Relaxed crystal structures

TaSi (P-6m2), relaxed in r2SCAN:
{"group": "P-6m2", "cell": {"a": 3.031, "c": 3.986}, "sites": [["Ta", "1a", 0, 0, 0], ["Si", "1d", "1/3", "2/3", 0.5]]}

TaSi (P213), relaxed in r2SCAN:
{"group": "P2_13", "cell": {"a": 5.016}, "sites": [["Ta", "4a", 0.1395, 0.1395, 0.1395], ["Si", "4a", 0.8468, 0.8468, 0.8468]]}

TaSi (Cmme), relaxed in r2SCAN:
{"group": "Cmme", "cell": {"a": 8.819, "b": 5.012, "c": 13.915}, "sites": [["Si", "4a", 0.25, 0, 0], ["Ta", "4g", 0, 0.25, 0.0544], ["Ta", "8n", 0.3375, 0.25, 0.157], ["Ta", "4g", 0, 0.25, 0.2569], ["Si", "8l", 0.25, 0, 0.3106], ["Ta", "4g", 0, 0.75, 0.3781], ["Si", "8n", 0.3665, 0.75, 0.4432]]}

TaSi (C2/m), no spin, relaxed in r2SCAN:
{"group": "C2/m", "cell": {"a": 5.004, "b": 23.473, "c": 5.003, "beta": 120.03}, "sites": [["Ta", "4i", 0.6642, 0, 0.3336], ["Ta", "4g", 0, 0.0566, 0], ["Ta", "4h", 0, 0.1243, 0.5], ["Ta", "4g", 0, 0.2869, 0], ["Si", "4g", 0, 0.4022, 0], ["Si", "4h", 0, 0.4034, 0.5], ["Si", "4g", 0, 0.1712, 0], ["Si", "4h", 0, 0.2392, 0.5]]}

TaSi (C2/c), relaxed in r2SCAN:
{"group": "C2/c", "cell": {"a": 4.992, "b": 109.699, "c": 4.92, "beta": 119.63}, "sites": [["Ta", "8f", 0.6721, 0.0201, 0.5865], ["Ta", "8f", 0.6715, 0.0603, 0.0864], ["Ta", "8f", 0.6695, 0.1008, 0.5861], ["Ta", "4e", 0, 0.007, 0.25], ["Ta", "4e", 0, 0.0332, 0.25], ["Ta", "4e", 0, 0.9528, 0.25], ["Ta", "4e", 0, 0.9266, 0.25], ["Ta", "4e", 0, 0.0874, 0.25], ["Ta", "4e", 0, 0.1125, 0.25], ["Ta", "4e", 0, 0.8726, 0.25], ["Ta", "4e", 0, 0.6459, 0.25], ["Ta", "4e", 0, 0.1643, 0.25], ["Ta", "4e", 0, 0.3168, 0.25], ["Ta", "4e", 0, 0.7978, 0.25], ["Ta", "4e", 0, 0.7213, 0.25], ["Ta", "4e", 0, 0.2404, 0.25], ["Si", "4e", 0, 0.5, 0.25], ["Si", "4e", 0, 0.5402, 0.25], ["Si", "4e", 0, 0.4598, 0.25], ["Si", "4e", 0, 0.5805, 0.25], ["Si", "4e", 0, 0.4195, 0.25], ["Si", "4e", 0, 0.6215, 0.25], ["Si", "4e", 0, 0.3784, 0.25], ["Si", "4e", 0, 0.1378, 0.25], ["Si", "4e", 0, 0.8479, 0.25], ["Si", "4e", 0, 0.3448, 0.25], ["Si", "4e", 0, 0.6714, 0.25], ["Si", "4e", 0, 0.8244, 0.25], ["Si", "4e", 0, 0.1905, 0.25], ["Si", "4e", 0, 0.6947, 0.25], ["Si", "4e", 0, 0.2903, 0.25], ["Si", "4e", 0, 0.2138, 0.25], ["Si", "4e", 0, 0.7712, 0.25], ["Si", "4e", 0, 0.2671, 0.25], ["Si", "4e", 0, 0.748, 0.25]]}

TaSi2 (Fddd), no spin, relaxed in r2SCAN:
{"group": "Fddd", "origin": 1, "cell": {"a": 8.517, "b": 4.768, "c": 8.606}, "sites": [["Ta", "8a", 0, 0, 0], ["Si", "16e", 0.3505, 0, 0]]}

TaSi (C2/m), relaxed in r2SCAN:
{"group": "C2/m", "cell": {"a": 4.977, "b": 17.659, "c": 4.955, "beta": 121.15}, "sites": [["Ta", "4i", 0.6726, 0, 0.3439], ["Ta", "4g", 0, 0.0759, 0], ["Ta", "4h", 0, 0.1821, 0.5], ["Si", "4g", 0, 0.3762, 0], ["Si", "4h", 0, 0.3685, 0.5], ["Si", "4g", 0, 0.2361, 0]]}

TaSi (P2/c), relaxed in r2SCAN:
{"group": "P2/c", "cell": {"a": 4.988, "b": 51.722, "c": 4.989, "beta": 121.11}, "sites": [["Ta", "4g", 0.6707, 0.0427, 0.5885], ["Ta", "4g", 0.6703, 0.128, 0.0887], ["Ta", "4g", 0.6714, 0.2137, 0.5916], ["Ta", "2e", 0, 0.0151, 0.25], ["Ta", "2e", 0, 0.0702, 0.25], ["Ta", "2e", 0, 0.8995, 0.25], ["Ta", "2e", 0, 0.8442, 0.25], ["Ta", "2e", 0, 0.1855, 0.25], ["Ta", "2e", 0, 0.2389, 0.25], ["Ta", "2e", 0, 0.7243, 0.25], ["Ta", "2f", 0.5, 0.6824, 0.25], ["Ta", "2f", 0.5, 0.3582, 0.25], ["Ta", "2e", 0, 0.3984, 0.25], ["Ta", "2e", 0, 0.5609, 0.25], ["Ta", "2f", 0.5, 0.5204, 0.25], ["Si", "2f", 0.5, 0.0002, 0.25], ["Si", "2f", 0.5, 0.0851, 0.25], ["Si", "2f", 0.5, 0.9144, 0.25], ["Si", "2f", 0.5, 0.1711, 0.25], ["Si", "2f", 0.5, 0.8295, 0.25], ["Si", "2f", 0.5, 0.2554, 0.25], ["Si", "2f", 0.5, 0.7417, 0.25], ["Si", "2e", 0, 0.2924, 0.25], ["Si", "2f", 0.5, 0.3024, 0.25], ["Si", "2e", 0, 0.6669, 0.25], ["Si", "2e", 0, 0.3419, 0.25], ["Si", "2f", 0.5, 0.6263, 0.25], ["Si", "2e", 0, 0.6176, 0.25], ["Si", "2f", 0.5, 0.4144, 0.25], ["Si", "2f", 0.5, 0.577, 0.25], ["Si", "2e", 0, 0.4551, 0.25], ["Si", "2f", 0.5, 0.4636, 0.25], ["Si", "2e", 0, 0.5043, 0.25]]}

TaSi (C2/m), relaxed in r2SCAN:
{"group": "C2/m", "cell": {"a": 9.138, "b": 8.781, "c": 9.597, "beta": 102.23}, "sites": [["Ta", "4i", 0.1546, 0, -0.001], ["Ta", "4g", 0, 0.3387, 0], ["Si", "8j", 0.28, 0.2486, 0.1315], ["Ta", "4i", 0.3634, 0, 0.2732], ["Ta", "4i", 0.7325, 0, 0.2545], ["Ta", "8j", 0.0603, 0.1891, 0.2676], ["Si", "8j", 0.3475, 0.2592, 0.4135], ["Si", "4i", 0.1493, 0, 0.4608], ["Si", "4i", 0.5999, 0, 0.4486]]}

TaSi (C2/m), relaxed in r2SCAN:
{"group": "C2/m", "cell": {"a": 9.161, "b": 9.155, "c": 29.467, "beta": 94.27}, "sites": [["Ta", "4i", 0.1628, 0, 0], ["Ta", "4g", 0, 0.3371, 0], ["Si", "8j", 0.2605, 0.25, 0.0437], ["Ta", "4i", 0.3541, 0, 0.0815], ["Ta", "4i", 0.6857, 0, 0.0816], ["Ta", "8j", 0.0197, 0.1659, 0.0816], ["Ta", "8j", 0.2845, 0.2501, 0.1433], ["Si", "4i", 0.1643, 0, 0.1426], ["Si", "4i", 0.9045, 0, 0.1427], ["Si", "8j", 0.0343, 0.3701, 0.1427], ["Ta", "4i", 0.3861, 0, 0.2039], ["Ta", "4i", 0.7118, 0, 0.2039], ["Ta", "8j", 0.0492, 0.163, 0.204], ["Si", "8j", 0.3082, 0.2507, 0.2422], ["Ta", "4i", 0.2582, 0, 0.2855], ["Ta", "4i", 0.8733, 0, 0.2875], ["Ta", "8j", 0.0687, 0.3075, 0.2865], ["Si", "8j", 0.3327, 0.2465, 0.335], ["Si", "4i", 0.0857, 0, 0.3453], ["Si", "4i", 0.611, 0, 0.3449], ["Si", "4i", 0.3439, 0, 0.3829], ["Si", "4i", 0.8544, 0, 0.3846], ["Si", "8j", 0.0957, 0.2544, 0.3833], ["Ta", "8j", 0.3579, 0.2492, 0.4301], ["Ta", "4i", 0.109, 0, 0.4306], ["Ta", "4i", 0.6085, 0, 0.4305], ["Si", "4i", 0.3705, 0, 0.4774], ["Si", "4i", 0.8687, 0, 0.4773], ["Si", "8j", 0.1196, 0.2494, 0.4777]]}

TaSi (Cmcm), relaxed in r2SCAN:
{"group": "Cmcm", "cell": {"a": 3.341, "b": 9.278, "c": 12.495}, "sites": [["Ta", "8f", 0, 0.4366, 0.1092], ["Ta", "4c", 0, 0.1265, 0.25], ["Si", "8f", 0, 0.1556, 0.0423], ["Si", "4c", 0, 0.835, 0.25]]}

Ta3Si2 (P4/mbm), no spin, relaxed in r2SCAN:
{"group": "P4/mbm", "cell": {"a": 6.68, "c": 3.5}, "sites": [["Ta", "2a", 0, 0, 0], ["Ta", "4h", 0.1707, 0.6707, 0.5], ["Si", "4g", 0.372, 0.872, 0]]}

TaSi (Cm), relaxed in r2SCAN:
{"group": "Cm", "cell": {"a": 107.732, "b": 3.417, "c": 6.658, "beta": 91.77}, "sites": [["Ta", "2a", 0.9965, 0, 0.668], ["Ta", "2a", 0.0008, 0, 0.171], ["Ta", "2a", 0.0253, 0, 0.8603], ["Ta", "2a", 0.0344, 0, 0.3589], ["Ta", "2a", 0.0559, 0, 0.711], ["Ta", "2a", 0.0658, 0, 0.2168], ["Ta", "2a", 0.087, 0, 0.8833], ["Ta", "2a", 0.0973, 0, 0.388], ["Ta", "2a", 0.1184, 0, 0.7432], ["Ta", "2a", 0.1286, 0, 0.2486], ["Ta", "2a", 0.1498, 0, 0.9152], ["Ta", "2a", 0.16, 0, 0.4202], ["Ta", "2a", 0.1811, 0, 0.775], ["Ta", "2a", 0.1913, 0, 0.2797], ["Ta", "2a", 0.2125, 0, 0.9456], ["Ta", "2a", 0.2227, 0, 0.4511], ["Ta", "2a", 0.2439, 0, 0.8059], ["Ta", "2a", 0.2538, 0, 0.31], ["Ta", "2a", 0.2754, 0, 0.9794], ["Ta", "2a", 0.2845, 0, 0.4899], ["Ta", "2a", 0.309, 0, 0.8251], ["Ta", "2a", 0.3132, 0, 0.3264], ["Ta", "2a", 0.5139, 0, 0.5122], ["Ta", "2a", 0.5452, 0, 0.0359], ["Ta", "2a", 0.5765, 0, 0.5497], ["Ta", "2a", 0.6079, 0, 0.0662], ["Ta", "2a", 0.6392, 0, 0.5816], ["Ta", "2a", 0.6705, 0, 0.0973], ["Ta", "2a", 0.7019, 0, 0.6132], ["Ta", "2a", 0.7332, 0, 0.128], ["Ta", "2a", 0.7645, 0, 0.6456], ["Ta", "2a", 0.7958, 0, 0.1533], ["Ta", "2a", 0.8486, 0, 0.0937], ["Ta", "2a", 0.849, 0, 0.6005], ["Ta", "2a", 0.3862, 0, 0.8659], ["Ta", "2a", 0.3862, 0, 0.3654], ["Ta", "2a", 0.4611, 0, 0.3999], ["Ta", "2a", 0.4607, 0, 0.9064], ["Ta", "2a", 0.9235, 0, 0.1347], ["Ta", "2a", 0.9235, 0, 0.6339], ["Si", "2a", 0.5068, 0, 0.8886], ["Si", "2a", 0.5211, 0, 0.1528], ["Si", "2a", 0.5372, 0, 0.6578], ["Si", "2a", 0.5531, 0, 0.4118], ["Si", "2a", 0.5685, 0, 0.9189], ["Si", "2a", 0.5845, 0, 0.1809], ["Si", "2a", 0.5998, 0, 0.6892], ["Si", "2a", 0.6159, 0, 0.443], ["Si", "2a", 0.6312, 0, 0.9506], ["Si", "2a", 0.6472, 0, 0.2128], ["Si", "2a", 0.6625, 0, 0.7204], ["Si", "2a", 0.6786, 0, 0.4743], ["Si", "2a", 0.6938, 0, 0.982], ["Si", "2a", 0.7099, 0, 0.2443], ["Si", "2a", 0.7252, 0, 0.7512], ["Si", "2a", 0.7412, 0, 0.5053], ["Si", "2a", 0.7566, 0, 0.0136], ["Si", "2a", 0.7725, 0, 0.2755], ["Si", "2a", 0.7886, 0, 0.7866], ["Si", "2a", 0.8029, 0, 0.5367], ["Si", "2a", 0.8231, 0, 0.0651], ["Si", "2a", 0.825, 0, 0.5892], ["Si", "2a", 0.3364, 0, 0.842], ["Si", "2a", 0.3373, 0, 0.3416], ["Si", "2a", 0.3613, 0, 0.8549], ["Si", "2a", 0.3613, 0, 0.353], ["Si", "2a", 0.8738, 0, 0.1085], ["Si", "2a", 0.874, 0, 0.6099], ["Si", "2a", 0.8985, 0, 0.1217], ["Si", "2a", 0.8985, 0, 0.622], ["Si", "2a", 0.4866, 0, 0.3968], ["Si", "2a", 0.4848, 0, 0.9191], ["Si", "2a", 0.9733, 0, 0.1603], ["Si", "2a", 0.9724, 0, 0.6591], ["Si", "2a", 0.9484, 0, 0.1484], ["Si", "2a", 0.9485, 0, 0.6466], ["Si", "2a", 0.4359, 0, 0.3896], ["Si", "2a", 0.4358, 0, 0.8907], ["Si", "2a", 0.4112, 0, 0.3781], ["Si", "2a", 0.4112, 0, 0.8784]]}

TaSi (Pnma), relaxed in r2SCAN:
{"group": "Pnma", "cell": {"a": 6.066, "b": 2.933, "c": 7.231}, "sites": [["Ta", "4c", 0.0021, 0.25, 0.1884], ["Si", "4c", 0.1695, 0.25, 0.5388]]}

TaSi (Pnma), relaxed in r2SCAN:
{"group": "Pnma", "cell": {"a": 6.507, "b": 3.477, "c": 21.808}, "sites": [["Ta", "4c", 0.0715, 0.25, 0.1703], ["Ta", "4c", 0.1047, 0.25, 0.7245], ["Ta", "4c", 0.2462, 0.25, 0.8736], ["Ta", "4c", 0.2536, 0.25, 0.5702], ["Si", "4c", 0.1957, 0.25, 0.286], ["Si", "4c", 0.369, 0.25, 0.9865], ["Si", "4c", 0.4259, 0.25, 0.4546], ["Si", "4c", 0.4554, 0.25, 0.1311]]}

TaSi (Pnma), no spin, relaxed in r2SCAN:
{"group": "Pnma", "cell": {"a": 6.746, "b": 3.453, "c": 20.955}, "sites": [["Ta", "4c", 0.2482, 0.25, 0.2711], ["Si", "4c", 0.9561, 0.75, 0.2907], ["Ta", "4c", 0.5873, 0.75, 0.3308], ["Si", "4c", 0.2188, 0.75, 0.3655], ["Ta", "4c", 0.9317, 0.25, 0.3915], ["Ta", "4c", 0.4094, 0.25, 0.4317], ["Si", "4c", 0.7007, 0.75, 0.45], ["Si", "4c", 0.1343, 0.75, 0.4791]]}

TiSi (Pnma), no spin, relaxed in r2SCAN:
{"group": "Pnma", "cell": {"a": 6.704, "b": 3.438, "c": 20.446}, "sites": [["Ti", "4c", 0.285, 0.25, 0.2743], ["Si", "4c", 0.9858, 0.75, 0.2912], ["Ti", "4c", 0.6143, 0.75, 0.3298], ["Si", "4c", 0.2498, 0.75, 0.3677], ["Ti", "4c", 0.9461, 0.25, 0.3897], ["Ti", "4c", 0.4371, 0.25, 0.4359], ["Si", "4c", 0.7208, 0.75, 0.4493], ["Si", "4c", 0.1397, 0.75, 0.4794]]}

TiSi (Pnma), no spin, relaxed in r2SCAN:
{"group": "Pnma", "cell": {"a": 6.483, "b": 3.474, "c": 21.364}, "sites": [["Ti", "4c", 0.0635, 0.25, 0.1657], ["Ti", "4c", 0.1099, 0.25, 0.7242], ["Ti", "4c", 0.2524, 0.25, 0.871], ["Ti", "4c", 0.2525, 0.25, 0.5703], ["Si", "4c", 0.1892, 0.25, 0.2836], ["Si", "4c", 0.371, 0.25, 0.9849], ["Si", "4c", 0.4211, 0.25, 0.4542], ["Si", "4c", 0.4492, 0.25, 0.1325]]}
